Relaxed structures from a DFT study of these cases:
- bis(ethylcyclopentadienyl)ruthenium adsorbed on a full inhibitor layer of butylphosphonic acid (bound by BuPO3H2 + OH* → PC4H10O3* + H2O; 5.6 per nm²) on Cu2O(100) with 5.6 bridging OH per nm² (a model of copper's native oxide)
- the reaction [C4H9O3P]H* + Ru(EtCp)2 → [C4H9O3P]Ru(EtCp)* + EtCpH (Ru(EtCp)2 = bis(ethylcyclopentadienyl)ruthenium) at a full inhibitor layer of butylphosphonic acid (bound by BuPO3H2 + OH* → PC4H10O3* + H2O; 5.6 per nm²) on Cu2O(100) with 5.6 bridging OH per nm² (a model of copper's native oxide)
- bis(ethylcyclopentadienyl)ruthenium adsorbed on a full inhibitor layer of butylphosphonic acid (bound by BuPO3H2 + OH* → PC4H10O3* + H2O; 5.6 per nm²), less one molecule per cell, on Cu2O(100) with 5.6 bridging OH per nm² (a model of copper's native oxide)
- the reaction Ru(EtCp)2 → C14H17Ru* + H* (by C-H scission; Ru(EtCp)2 = bis(ethylcyclopentadienyl)ruthenium) at a full inhibitor layer of butylphosphonic acid (bound by BuPO3H2 + OH* → PC4H10O3* + H2O; 5.6 per nm²), less one molecule per cell, on Cu2O(100) with 5.6 bridging OH per nm² (a model of copper's native oxide)
- the reaction [C4H9O3P]H* + Ru(EtCp)2 → [C4H9O3P]Ru(EtCp)* + EtCpH (Ru(EtCp)2 = bis(ethylcyclopentadienyl)ruthenium) at a full inhibitor layer of butylphosphonic acid (bound by BuPO3H2 + OH* → PC4H10O3* + H2O; 5.6 per nm²), less one molecule per cell, on Cu2O(100) with 5.6 bridging OH per nm² (a model of copper's native oxide)

They can include metastable forms and reference structures, such as a clean host or a free molecule. Learned potentials proposed many of the starting structures, and made any amorphous part.

A slab (C46Cu64H106O56P8Ru), relaxed in r2SCAN+rVV10 with the first 56 atoms held:
281
Lattice="11.9648 0 0 0 11.9648 0 0 0 35" pbc="T T F"
H 2.984 0.804 6.008
H 8.967 0.816 6.012
H 5.975 3.802 6.002
H 11.955 3.81 6.005
H 2.991 6.791 6.003
H 8.97 6.787 6
H 5.982 9.79 6.003
H 11.963 9.783 6.015
O 5.976 2.989 6.521
O 11.957 2.994 6.521
O 2.989 5.976 6.522
O 8.971 5.975 6.521
O 5.98 8.975 6.521
O 11.962 8.967 6.53
O 2.984 11.954 6.526
O 8.966 11.963 6.525
Cu 1.565 0.014 7.71
Cu 4.402 0.014 7.711
Cu 7.549 0.019 7.712
Cu 10.384 0.017 7.71
Cu 1.411 3.013 7.706
Cu 4.558 3.011 7.706
Cu 7.394 3.013 7.707
Cu 10.54 3.014 7.707
Cu 1.57 6.001 7.707
Cu 4.406 5.999 7.708
Cu 7.552 5.999 7.706
Cu 10.388 6.001 7.708
Cu 1.416 8.988 7.714
Cu 4.563 8.997 7.707
Cu 7.397 8.995 7.708
Cu 10.542 8.988 7.713
O 5.975 0.001 8.656
O 2.984 2.989 8.651
O 8.967 2.991 8.653
O 5.98 5.982 8.652
O 11.962 5.983 8.652
O 2.992 8.972 8.655
O 8.968 8.971 8.656
O 11.957 11.963 8.655
Cu 2.983 1.487 9.713
Cu 5.978 1.505 9.71
Cu 8.969 1.488 9.714
Cu 11.959 1.503 9.708
Cu 2.985 4.491 9.708
Cu 5.98 4.481 9.716
Cu 8.97 4.493 9.71
Cu 11.96 4.482 9.714
Cu 2.989 7.469 9.715
Cu 5.978 7.486 9.708
Cu 8.969 7.469 9.718
Cu 11.961 7.485 9.71
Cu 2.986 10.476 9.71
Cu 5.977 10.463 9.717
Cu 8.969 10.476 9.71
Cu 11.958 10.46 9.715
O 5.972 2.99 10.79
O 11.962 2.989 10.787
O 2.979 5.977 10.788
O 8.973 5.978 10.791
O 5.974 8.97 10.789
O 11.957 8.97 10.791
O 2.981 11.962 10.789
O 8.966 11.962 10.79
Cu 1.456 2.956 11.907
Cu 4.499 2.963 11.888
Cu 7.437 2.954 11.901
Cu 10.49 2.958 11.885
Cu 4.443 5.946 11.902
Cu 10.433 5.946 11.908
Cu 1.508 5.953 11.888
Cu 7.497 5.951 11.885
Cu 1.453 8.938 11.908
Cu 4.501 8.942 11.886
Cu 7.437 8.937 11.903
Cu 10.484 8.945 11.89
Cu 1.51 11.933 11.889
Cu 4.443 11.927 11.905
Cu 7.492 11.934 11.887
Cu 10.426 11.929 11.907
O 2.987 2.928 12.912
O 8.972 2.921 12.899
O 5.979 5.918 12.898
O 11.963 5.918 12.914
O 2.987 8.909 12.907
O 8.968 8.913 12.907
O 5.976 11.895 12.906
O 11.96 11.898 12.908
Cu 5.862 1.576 13.782
Cu 11.858 1.579 13.788
Cu 2.865 4.573 13.79
Cu 8.872 4.567 13.778
Cu 5.87 7.562 13.778
Cu 11.842 7.565 13.792
Cu 2.881 10.553 13.788
Cu 8.854 10.557 13.79
Cu 2.962 1.344 13.909
Cu 8.93 1.339 13.902
Cu 5.938 4.335 13.895
Cu 11.942 4.332 13.911
Cu 2.94 7.326 13.905
Cu 8.956 7.328 13.904
Cu 5.953 10.315 13.908
Cu 11.915 10.316 13.907
O 5.881 2.905 15.178
O 11.889 2.898 15.194
O 2.875 5.898 15.192
O 8.907 5.891 15.18
O 5.903 8.88 15.185
O 11.853 8.89 15.196
O 2.908 11.876 15.191
O 8.866 11.879 15.194
O 2.397 2.797 15.71
O 8.357 2.808 15.676
O 5.351 5.802 15.677
O 11.38 5.791 15.702
O 2.363 8.801 15.688
O 8.379 8.781 15.696
O 5.383 11.777 15.703
O 11.34 11.785 15.693
P 1.003 2.701 16.305
P 6.968 2.722 16.284
P 3.966 5.716 16.295
P 9.984 5.693 16.293
P 0.977 8.71 16.301
P 6.986 8.679 16.292
P 3.989 11.682 16.3
P 9.951 11.695 16.302
H 0.216 0.632 16.387
H 6.206 0.646 16.393
H 3.214 3.635 16.402
H 9.199 3.622 16.368
H 0.231 6.628 16.4
H 6.197 6.609 16.367
H 3.205 9.613 16.383
H 9.198 9.615 16.396
O 9.752 4.309 16.947
O 6.758 7.293 16.944
O 0.769 1.32 16.965
O 6.738 1.353 16.969
O 3.74 4.346 16.98
O 0.752 7.338 16.982
O 3.76 10.3 16.96
O 9.722 10.321 16.979
H 4.14 1.846 17.349
H 10.116 1.866 17.329
H 7.133 4.866 17.283
H 10.119 7.821 17.342
H 4.137 7.857 17.305
H 1.14 10.848 17.325
H 7.127 10.802 17.345
H 1.147 4.829 17.352
C 6.777 3.893 17.624
C 3.779 6.883 17.641
C 3.793 0.861 17.666
C 9.756 0.889 17.655
C 0.799 3.845 17.669
C 9.776 6.835 17.658
C 6.781 9.816 17.659
C 0.784 9.87 17.654
H 8.683 0.977 17.83
H 11.691 3.92 17.848
H 5.705 3.982 17.807
H 8.702 6.906 17.837
H 2.707 6.974 17.821
H 5.708 9.89 17.841
H 11.677 9.956 17.834
H 2.722 0.937 17.858
H 5.591 0.256 18.707
H 8.563 3.325 18.71
H 5.561 6.319 18.734
H 11.568 6.284 18.742
H 8.573 9.246 18.736
H 2.57 9.313 18.741
H 11.535 0.331 18.755
H 2.587 3.281 18.758
C 4.533 0.407 18.927
C 10.467 0.454 18.94
C 1.519 3.405 18.948
C 7.501 3.477 18.907
C 10.5 6.395 18.935
C 4.497 6.461 18.926
C 1.505 9.439 18.935
C 7.507 9.371 18.933
H 10.128 5.414 19.248
H 1.136 2.43 19.269
H 7.101 2.523 19.266
H 4.101 5.5 19.271
H 7.123 8.396 19.253
H 1.12 8.467 19.263
H 4.136 11.406 19.257
H 10.083 11.445 19.263
H 7.663 5.509 19.582
H 4.662 8.481 19.639
H 4.725 2.407 19.696
H 10.597 2.461 19.697
H 1.65 5.409 19.71
H 10.603 8.396 19.708
H 1.635 11.449 19.681
H 7.637 11.374 19.689
C 7.346 4.54 19.988
C 4.324 7.508 20.021
C 1.32 10.464 20.048
C 4.412 1.42 20.061
C 10.273 1.475 20.056
C 1.329 4.422 20.067
C 10.301 7.402 20.062
C 7.323 10.387 20.053
H 6.284 4.653 20.231
H 3.258 7.625 20.241
H 3.36 1.523 20.349
H 9.204 1.572 20.277
H 0.261 4.515 20.293
H 9.233 7.477 20.293
H 6.257 10.478 20.283
H 0.254 10.556 20.281
H 6.305 0.951 21.012
H 9.203 4.139 21.038
H 0.139 1.045 21.14
H 3.166 3.998 21.143
H 0.185 7.011 21.131
H 6.143 7.053 21.119
H 9.166 9.986 21.128
H 3.166 10.063 21.117
C 5.247 1.031 21.274
C 11.029 1.122 21.329
C 2.092 4.063 21.333
C 8.134 4.234 21.251
C 11.075 7.054 21.326
C 5.071 7.169 21.303
C 8.092 10.044 21.321
C 2.092 10.121 21.314
H 4.934 0.059 21.667
H 10.696 0.162 21.734
H 1.768 3.094 21.724
H 7.804 3.299 21.712
H 10.772 6.08 21.721
H 4.706 6.234 21.734
H 7.778 9.077 21.725
H 1.78 9.154 21.718
H 8.013 5.023 21.997
H 5.165 1.757 22.084
H 10.881 1.88 22.102
H 1.941 4.805 22.121
H 10.906 7.797 22.109
H 4.943 7.949 22.057
H 7.932 10.796 22.098
H 1.934 10.873 22.091
H 5.633 4.11 22.44
H 8.212 1.671 23.399
H 3.618 2.658 23.508
C 5.299 4.142 23.466
H 9.873 3.422 23.584
C 4.236 3.373 24.031
H 6.105 0.128 24.051
H 8.875 4.724 24.217
C 7.753 1.612 24.375
H 6.644 5.681 24.389
C 9.699 4.052 24.458
C 5.841 4.967 24.5
H 10.598 4.647 24.623
C 6.637 0.787 24.72
Ru 6.095 2.868 25.04
H 1.372 3.867 25.146
C 4.116 3.708 25.417
C 8.167 2.332 25.543
C 9.364 3.22 25.688
C 5.111 4.699 25.699
H 10.227 2.591 25.943
C 6.352 0.991 26.105
H 2.885 2.143 26.157
C 1.743 3.975 26.167
C 3.057 3.207 26.344
H 1.886 5.04 26.357
H 9.206 3.878 26.548
C 7.292 1.941 26.606
H 5.566 0.512 26.669
H 5.276 5.164 26.66
H 0.974 3.606 26.848
H 3.406 3.292 27.376
H 7.346 2.308 27.621

A slab (C46Cu64H106O56P8Ru), relaxed in r2SCAN+rVV10 with the first 56 atoms held:
281
Lattice="11.9648 0 0 0 11.9648 0 0 0 35" pbc="T T F"
H 2.984 0.804 6.008
H 8.967 0.816 6.012
H 5.975 3.802 6.002
H 11.955 3.81 6.005
H 2.991 6.791 6.003
H 8.97 6.787 6
H 5.982 9.79 6.003
H 11.963 9.783 6.015
O 5.976 2.989 6.521
O 11.957 2.994 6.521
O 2.989 5.976 6.522
O 8.971 5.975 6.521
O 5.98 8.975 6.521
O 11.962 8.967 6.53
O 2.984 11.954 6.526
O 8.966 11.963 6.525
Cu 1.565 0.014 7.71
Cu 4.402 0.014 7.711
Cu 7.549 0.019 7.712
Cu 10.384 0.017 7.71
Cu 1.411 3.013 7.706
Cu 4.558 3.011 7.706
Cu 7.394 3.013 7.707
Cu 10.54 3.014 7.707
Cu 1.57 6.001 7.707
Cu 4.406 5.999 7.708
Cu 7.552 5.999 7.706
Cu 10.388 6.001 7.708
Cu 1.416 8.988 7.714
Cu 4.563 8.997 7.707
Cu 7.397 8.995 7.708
Cu 10.542 8.988 7.713
O 5.975 0.001 8.656
O 2.984 2.989 8.651
O 8.967 2.991 8.653
O 5.98 5.982 8.652
O 11.962 5.983 8.652
O 2.992 8.972 8.655
O 8.968 8.971 8.656
O 11.957 11.963 8.655
Cu 2.983 1.487 9.713
Cu 5.978 1.505 9.71
Cu 8.969 1.488 9.714
Cu 11.959 1.503 9.708
Cu 2.985 4.491 9.708
Cu 5.98 4.481 9.716
Cu 8.97 4.493 9.71
Cu 11.96 4.482 9.714
Cu 2.989 7.469 9.715
Cu 5.978 7.486 9.708
Cu 8.969 7.469 9.718
Cu 11.961 7.485 9.71
Cu 2.986 10.476 9.71
Cu 5.977 10.463 9.717
Cu 8.969 10.476 9.71
Cu 11.958 10.46 9.715
O 5.975 2.99 10.79
O 11.955 2.989 10.786
O 2.981 5.977 10.787
O 8.964 5.978 10.791
O 5.97 8.97 10.789
O 11.958 8.969 10.791
O 2.98 11.962 10.789
O 8.967 11.962 10.789
Cu 1.451 2.953 11.902
Cu 4.5 2.959 11.884
Cu 7.435 2.954 11.906
Cu 10.482 2.963 11.884
Cu 4.441 5.941 11.904
Cu 7.49 5.95 11.886
Cu 10.425 5.946 11.907
Cu 1.51 5.951 11.886
Cu 1.452 8.936 11.91
Cu 4.498 8.943 11.888
Cu 7.433 8.934 11.903
Cu 10.484 8.94 11.888
Cu 1.508 11.933 11.887
Cu 4.442 11.927 11.904
Cu 7.493 11.933 11.885
Cu 10.427 11.925 11.905
O 2.985 2.922 12.901
O 8.969 2.928 12.905
O 5.974 5.91 12.905
O 11.96 5.918 12.905
O 2.986 8.909 12.911
O 8.967 8.904 12.902
O 5.977 11.896 12.901
O 11.959 11.894 12.907
Cu 5.862 1.578 13.777
Cu 11.834 1.579 13.777
Cu 2.871 4.569 13.778
Cu 8.845 4.573 13.783
Cu 5.855 7.556 13.78
Cu 11.849 7.563 13.785
Cu 2.862 10.554 13.787
Cu 8.858 10.551 13.777
Cu 2.95 1.339 13.899
Cu 8.955 1.343 13.9
Cu 5.956 4.329 13.905
Cu 11.922 4.334 13.899
Cu 2.966 7.326 13.906
Cu 8.931 7.322 13.902
Cu 5.943 10.314 13.898
Cu 11.943 10.311 13.907
O 5.896 2.895 15.185
O 11.854 2.902 15.182
O 2.906 5.891 15.183
O 8.861 5.894 15.189
O 5.876 8.881 15.179
O 11.881 8.88 15.193
O 2.879 11.878 15.19
O 8.897 11.874 15.179
O 2.365 2.813 15.673
O 8.371 2.795 15.69
O 5.38 5.791 15.698
O 11.336 5.8 15.686
O 2.39 8.776 15.709
O 8.352 8.782 15.684
O 5.353 11.777 15.681
O 11.372 11.761 15.691
P 0.979 2.718 16.285
P 6.98 2.697 16.291
P 3.987 5.695 16.293
P 9.948 5.707 16.294
P 0.996 8.682 16.304
P 6.96 8.699 16.287
P 3.966 11.694 16.295
P 9.978 11.677 16.288
H 0.231 0.634 16.38
H 6.197 0.627 16.373
H 3.205 3.625 16.372
H 9.193 3.628 16.387
H 0.211 6.614 16.385
H 6.201 6.624 16.398
H 3.21 9.615 16.402
H 9.191 9.608 16.376
O 6.753 1.314 16.949
O 0.757 1.341 16.959
O 3.755 4.313 16.952
O 9.721 4.331 16.968
O 0.76 7.302 16.966
O 6.726 7.333 16.977
O 3.735 10.324 16.98
O 9.738 10.299 16.953
H 10.135 1.846 17.324
H 4.133 1.87 17.304
H 7.124 4.824 17.337
H 1.135 4.851 17.314
H 10.111 7.839 17.329
H 7.125 10.843 17.278
H 4.135 7.821 17.35
H 1.144 10.81 17.353
C 3.776 0.895 17.641
C 9.784 0.864 17.647
C 0.781 3.872 17.64
C 6.768 9.872 17.623
C 6.777 3.84 17.655
C 3.783 6.836 17.66
C 9.75 6.861 17.651
C 0.792 9.826 17.668
H 8.712 0.945 17.828
H 2.704 0.983 17.82
H 5.704 3.915 17.836
H 11.674 3.955 17.819
H 2.711 6.912 17.841
H 8.678 6.949 17.827
H 11.683 9.905 17.844
H 5.698 9.964 17.809
H 5.559 0.341 18.736
H 11.576 0.317 18.732
H 2.567 3.314 18.728
H 8.568 3.274 18.735
H 5.573 6.262 18.735
H 11.529 6.282 18.74
H 8.551 9.269 18.698
H 2.575 9.261 18.762
C 10.508 0.423 18.924
C 4.494 0.477 18.928
C 1.501 3.439 18.921
C 7.502 3.398 18.931
C 4.506 6.378 18.931
C 10.464 6.417 18.932
C 1.506 9.381 18.949
C 7.498 9.464 18.906
H 1.117 2.467 19.248
H 4.127 5.395 19.232
H 10.139 11.405 19.231
H 7.119 2.423 19.251
H 10.07 5.448 19.254
H 1.124 8.404 19.261
H 7.071 8.533 19.295
H 4.103 11.477 19.271
H 7.728 11.509 19.507
H 4.646 2.497 19.641
H 10.61 2.418 19.712
H 1.627 5.449 19.666
H 7.627 5.402 19.691
H 4.632 8.363 19.75
H 10.62 8.421 19.69
H 1.63 11.38 19.726
C 4.314 1.522 20.023
C 1.314 4.463 20.034
C 7.399 10.563 19.956
C 10.302 1.423 20.056
C 7.317 4.413 20.052
C 4.318 7.363 20.078
C 10.29 7.438 20.051
C 1.308 10.39 20.074
H 3.248 1.632 20.242
H 6.349 10.712 20.226
H 9.233 1.5 20.28
H 6.251 4.499 20.286
H 0.248 4.552 20.266
H 3.252 7.446 20.314
H 9.224 7.545 20.283
H 0.239 10.481 20.294
H 9.268 10.104 20.956
H 0.177 1.02 21.136
H 6.137 1.086 21.121
H 9.164 4.004 21.116
H 3.16 4.065 21.104
H 6.17 6.947 21.134
H 0.165 6.986 21.11
H 3.139 9.971 21.164
C 8.217 10.279 21.204
C 11.066 1.061 21.323
C 5.063 1.187 21.304
C 2.086 4.124 21.3
C 8.091 4.066 21.316
C 5.092 6.964 21.326
C 11.059 7.071 21.312
C 2.063 10.026 21.345
H 10.76 0.083 21.703
H 4.711 0.246 21.732
H 7.776 3.099 21.719
H 1.774 3.158 21.707
H 4.803 5.963 21.66
H 10.722 6.112 21.716
H 1.743 9.052 21.727
H 7.847 9.398 21.734
H 8.178 11.117 21.902
H 10.891 1.794 22.114
H 4.925 1.962 22.063
H 7.94 4.816 22.095
H 1.929 4.878 22.075
H 10.928 7.824 22.093
H 1.897 10.764 22.134
H 4.919 7.652 22.154
H 5.536 9.954 22.34
H 8.494 7.778 23.183
H 10.19 9.525 23.424
C 5.405 10.102 23.402
H 6.389 6.222 23.807
H 3.683 8.758 23.901
H 6.979 11.616 23.902
H 9.171 10.782 24.115
C 8.053 7.679 24.164
C 4.427 9.469 24.227
C 6.177 10.972 24.23
C 10.007 10.114 24.325
C 6.942 6.844 24.494
H 10.898 10.717 24.511
Ru 6.418 8.916 24.924
C 8.495 8.342 25.355
C 9.692 9.226 25.521
C 4.603 9.946 25.562
C 5.689 10.881 25.572
H 10.561 8.591 25.739
C 6.688 6.983 25.892
C 7.644 7.904 26.418
H 4.017 9.647 26.417
H 9.54 9.845 26.411
H 5.913 6.481 26.45
H 7.248 11.876 26.599
H 5.699 0.724 26.673
C 6.176 11.701 26.725
H 7.73 8.213 27.449
C 5.906 11.082 28.09
H 6.354 10.088 28.153
H 4.836 10.977 28.273
H 6.318 11.7 28.888

A slab (C46Cu64H106O56P8Ru), relaxed in r2SCAN+rVV10 with the first 56 atoms held:
281
Lattice="11.9648 0 0 0 11.9648 0 0 0 35" pbc="T T F"
H 2.984 0.804 6.008
H 8.967 0.816 6.012
H 5.975 3.802 6.002
H 11.955 3.81 6.005
H 2.991 6.791 6.003
H 8.97 6.787 6
H 5.982 9.79 6.003
H 11.963 9.783 6.015
O 5.976 2.989 6.521
O 11.957 2.994 6.521
O 2.989 5.976 6.522
O 8.971 5.975 6.521
O 5.98 8.975 6.521
O 11.962 8.967 6.53
O 2.984 11.954 6.526
O 8.966 11.963 6.525
Cu 1.565 0.014 7.71
Cu 4.402 0.014 7.711
Cu 7.549 0.019 7.712
Cu 10.384 0.017 7.71
Cu 1.411 3.013 7.706
Cu 4.558 3.011 7.706
Cu 7.394 3.013 7.707
Cu 10.54 3.014 7.707
Cu 1.57 6.001 7.707
Cu 4.406 5.999 7.708
Cu 7.552 5.999 7.706
Cu 10.388 6.001 7.708
Cu 1.416 8.988 7.714
Cu 4.563 8.997 7.707
Cu 7.397 8.995 7.708
Cu 10.542 8.988 7.713
O 5.975 0.001 8.656
O 2.984 2.989 8.651
O 8.967 2.991 8.653
O 5.98 5.982 8.652
O 11.962 5.983 8.652
O 2.992 8.972 8.655
O 8.968 8.971 8.656
O 11.957 11.963 8.655
Cu 2.983 1.487 9.713
Cu 5.978 1.505 9.71
Cu 8.969 1.488 9.714
Cu 11.959 1.503 9.708
Cu 2.985 4.491 9.708
Cu 5.98 4.481 9.716
Cu 8.97 4.493 9.71
Cu 11.96 4.482 9.714
Cu 2.989 7.469 9.715
Cu 5.978 7.486 9.708
Cu 8.969 7.469 9.718
Cu 11.961 7.485 9.71
Cu 2.986 10.476 9.71
Cu 5.977 10.463 9.717
Cu 8.969 10.476 9.71
Cu 11.958 10.46 9.715
O 5.974 2.99 10.791
O 11.958 2.99 10.787
O 2.982 5.977 10.788
O 8.969 5.978 10.791
O 5.977 8.97 10.788
O 11.955 8.97 10.791
O 2.982 11.962 10.789
O 8.962 11.963 10.79
Cu 1.453 2.97 11.907
Cu 4.502 2.979 11.89
Cu 7.435 2.969 11.909
Cu 10.487 2.975 11.888
Cu 1.511 5.97 11.887
Cu 4.443 5.958 11.905
Cu 7.496 5.966 11.887
Cu 10.43 5.961 11.909
Cu 1.452 8.952 11.906
Cu 4.504 8.958 11.885
Cu 7.437 8.952 11.907
Cu 10.482 8.963 11.89
Cu 1.51 11.949 11.888
Cu 4.442 11.944 11.909
Cu 10.422 11.943 11.909
Cu 7.491 11.953 11.891
O 2.986 2.958 12.909
O 8.971 2.951 12.907
O 5.979 5.943 12.902
O 11.963 5.95 12.91
O 2.988 8.938 12.902
O 8.969 8.944 12.91
O 5.975 11.931 12.911
O 11.959 11.926 12.905
Cu 5.861 1.609 13.793
Cu 11.856 1.607 13.784
Cu 2.864 4.603 13.788
Cu 8.865 4.598 13.782
Cu 5.87 7.59 13.778
Cu 11.838 7.596 13.787
Cu 2.881 10.583 13.782
Cu 8.846 10.588 13.792
Cu 2.969 1.375 13.906
Cu 8.928 1.37 13.908
Cu 5.945 4.361 13.903
Cu 11.946 4.364 13.905
Cu 2.948 7.356 13.9
Cu 8.956 7.358 13.904
Cu 5.96 10.348 13.908
Cu 11.919 10.347 13.906
O 5.883 2.935 15.192
O 11.893 2.929 15.185
O 2.882 5.93 15.189
O 8.905 5.922 15.182
O 5.909 8.911 15.183
O 11.857 8.92 15.192
O 2.916 11.905 15.185
O 8.863 11.909 15.199
O 2.401 2.826 15.702
O 8.357 2.834 15.691
O 5.357 5.836 15.672
O 11.378 5.82 15.692
O 2.369 8.83 15.676
O 8.384 8.816 15.693
O 5.389 11.814 15.705
O 11.338 11.82 15.689
P 1.007 2.733 16.296
P 6.969 2.755 16.3
P 3.973 5.748 16.291
P 9.986 5.726 16.291
P 0.984 8.736 16.293
P 6.992 8.712 16.29
P 3.994 11.711 16.296
P 9.952 11.727 16.303
H 0.217 0.666 16.385
H 6.21 0.681 16.412
H 3.223 3.667 16.396
H 9.201 3.655 16.378
H 6.207 6.642 16.365
H 0.238 6.654 16.388
H 3.214 9.64 16.372
H 9.206 9.647 16.397
O 6.768 7.325 16.94
O 0.771 1.354 16.961
O 6.733 1.389 16.992
O 9.753 4.346 16.953
O 3.748 4.376 16.973
O 0.764 7.36 16.968
O 3.768 10.325 16.951
O 9.729 10.352 16.98
H 10.116 1.897 17.332
H 1.15 4.866 17.329
H 7.13 4.903 17.285
H 4.137 7.89 17.305
H 10.133 7.858 17.332
H 7.127 10.835 17.347
H 1.144 10.871 17.321
H 4.136 1.869 17.358
C 6.778 3.931 17.635
C 3.786 6.913 17.64
C 0.792 9.892 17.649
C 3.786 0.883 17.667
C 9.759 0.919 17.658
C 0.806 3.883 17.654
C 9.788 6.874 17.654
C 6.785 9.847 17.66
H 8.687 1.006 17.84
H 5.707 4.019 17.818
H 11.699 3.958 17.842
H 8.716 6.949 17.838
H 2.715 6.996 17.826
H 5.712 9.916 17.843
H 11.685 9.974 17.831
H 2.714 0.957 17.85
H 5.577 0.276 18.72
H 11.544 0.344 18.738
H 2.6 3.297 18.72
H 8.562 3.358 18.724
H 11.585 6.324 18.73
H 5.581 6.376 18.722
H 2.582 9.336 18.734
H 8.58 9.279 18.733
C 4.517 0.421 18.931
C 10.481 0.483 18.936
C 1.54 3.451 18.927
C 7.505 3.535 18.923
C 10.519 6.436 18.928
C 4.515 6.491 18.92
C 7.515 9.401 18.932
C 1.516 9.46 18.928
H 10.147 5.457 19.245
H 4.12 11.417 19.25
H 1.14 2.493 19.277
H 7.09 2.599 19.311
H 4.143 5.516 19.251
H 7.133 8.426 19.251
H 1.134 8.488 19.256
H 10.088 11.481 19.269
H 7.712 5.582 19.526
H 1.714 5.473 19.625
H 4.703 2.414 19.714
H 10.642 2.493 19.676
H 10.625 8.439 19.695
H 4.633 8.503 19.662
H 7.639 11.404 19.693
H 1.639 11.471 19.672
C 10.318 1.512 20.048
C 1.4 4.5 20.024
C 7.377 4.636 19.97
C 4.323 7.517 20.032
C 1.329 10.485 20.042
C 4.381 1.426 20.069
C 10.326 7.446 20.053
C 7.331 10.415 20.055
H 6.32 4.779 20.217
H 3.325 1.531 20.341
H 9.254 1.621 20.291
H 0.343 4.61 20.288
H 9.26 7.522 20.292
H 3.256 7.603 20.262
H 6.266 10.499 20.291
H 0.263 10.573 20.275
H 6.257 0.937 21.036
H 3.271 4.062 21.027
H 9.209 4.136 21.019
H 0.203 1.065 21.09
H 0.219 7.064 21.109
H 6.167 7.12 21.108
H 9.183 10.02 21.117
H 3.177 10.089 21.109
C 8.162 4.359 21.242
C 5.197 1.028 21.29
C 11.1 1.159 21.306
C 2.21 4.173 21.268
C 11.11 7.102 21.312
C 5.093 7.182 21.302
C 2.104 10.148 21.308
C 8.109 10.07 21.317
H 4.871 0.059 21.68
H 10.762 0.209 21.728
H 1.876 3.236 21.723
H 10.815 6.125 21.706
H 4.776 6.221 21.716
H 7.804 9.099 21.717
H 1.792 9.183 21.716
H 7.745 3.511 21.79
H 8.142 5.219 21.916
H 2.12 4.96 22.021
H 5.118 1.755 22.1
H 10.98 1.924 22.075
H 10.943 7.842 22.097
H 4.935 7.94 22.073
H 7.95 10.816 22.1
H 1.947 10.904 22.081
H 7.979 1.547 22.715
H 5.085 3.95 22.718
H 9.697 3.491 23.39
H 3.322 2.048 23.519
C 7.868 1.501 23.789
C 5.215 4.037 23.787
H 6.882 5.525 23.97
H 6.181 0.049 24.062
H 1.84 3.994 24.189
H 10.736 2.505 24.397
C 9.823 3.115 24.408
C 6.169 4.871 24.45
C 6.923 0.699 24.501
C 3.294 2.417 24.548
H 1.12 2.436 24.609
C 8.665 2.226 24.734
C 1.955 3.109 24.816
C 4.456 3.331 24.779
Ru 6.563 2.793 24.964
H 10.873 4.89 25.065
H 3.385 1.541 25.197
C 10.018 4.283 25.367
H 9.128 4.915 25.383
C 7.131 0.92 25.897
H 1.883 3.427 25.858
C 6.005 4.691 25.858
C 8.201 1.859 26.041
C 4.952 3.744 26.059
H 10.202 3.938 26.386
H 6.582 5.174 26.632
H 6.572 0.469 26.703
H 8.584 2.235 26.977
H 4.593 3.388 27.014
